Relaxed structures: WSi2N4 on ZrNBr

In the stack, the two sheets are strained by up to about 3% to share a cell.

The stack (Br8N36Si14W7Zr8), relaxed in r2SCAN+rVV10:
73
Lattice="7.476 0 0 -3.738 6.4744 0 0 0 30.8811" pbc="T T F"
Br 1.869 1.079 7.061
Br 5.607 1.079 7.061
Br 0 4.316 7.061
Br 3.738 4.316 7.061
Zr 0 0 9.009
Zr 3.738 0 9.009
Zr -1.869 3.237 9.009
Zr 1.869 3.237 9.009
N 0 2.158 9.427
N 3.738 2.158 9.426
N -1.869 5.395 9.427
N 1.869 5.395 9.427
N 0 0 11.13
N 3.738 0 11.13
N 1.869 3.237 11.131
N 5.606 3.237 11.13
Zr 0 2.158 11.547
Zr 3.738 2.158 11.547
Zr -1.869 5.395 11.547
Zr 1.869 5.396 11.547
Br 1.87 1.078 13.497
Br 5.605 1.079 13.498
Br -0.003 4.314 13.491
Br 3.741 4.319 13.497
N 3.515 0.786 16.862
N 0.843 1.712 16.865
N 5.65 2.638 16.862
N 2.979 3.56 16.867
N 0.311 4.487 16.875
N -2.36 5.411 16.862
N 2.446 6.335 16.864
Si 1.912 0.478 17.385
Si -0.758 1.403 17.386
Si 4.049 2.328 17.386
Si 1.379 3.252 17.391
Si -1.292 4.179 17.388
Si 3.514 5.102 17.386
Si 0.845 6.029 17.389
N 1.912 0.478 19.116
N -0.759 1.403 19.117
N 4.048 2.327 19.117
N 1.378 3.253 19.119
N -1.293 4.178 19.118
N 3.514 5.102 19.117
N 0.844 6.029 19.118
W 0.31 0.17 20.396
W 5.116 1.095 20.397
W 2.446 2.019 20.397
W -0.224 2.945 20.397
W 4.582 3.869 20.397
W 1.912 4.795 20.397
W -0.759 5.72 20.397
N 1.911 0.478 21.675
N -0.758 1.403 21.675
N 4.047 2.328 21.676
N 1.378 3.253 21.676
N -1.292 4.178 21.676
N 3.514 5.103 21.675
N 0.844 6.028 21.676
Si 1.912 0.478 23.406
Si -0.757 1.403 23.405
Si 4.048 2.328 23.406
Si 1.379 3.253 23.406
Si -1.292 4.178 23.406
Si 3.514 5.103 23.405
Si 0.844 6.028 23.406
N 3.514 0.787 23.928
N 0.844 1.712 23.928
N 5.65 2.636 23.928
N 2.981 3.562 23.929
N 0.311 4.486 23.928
N -2.36 5.411 23.928
N 2.447 6.336 23.928
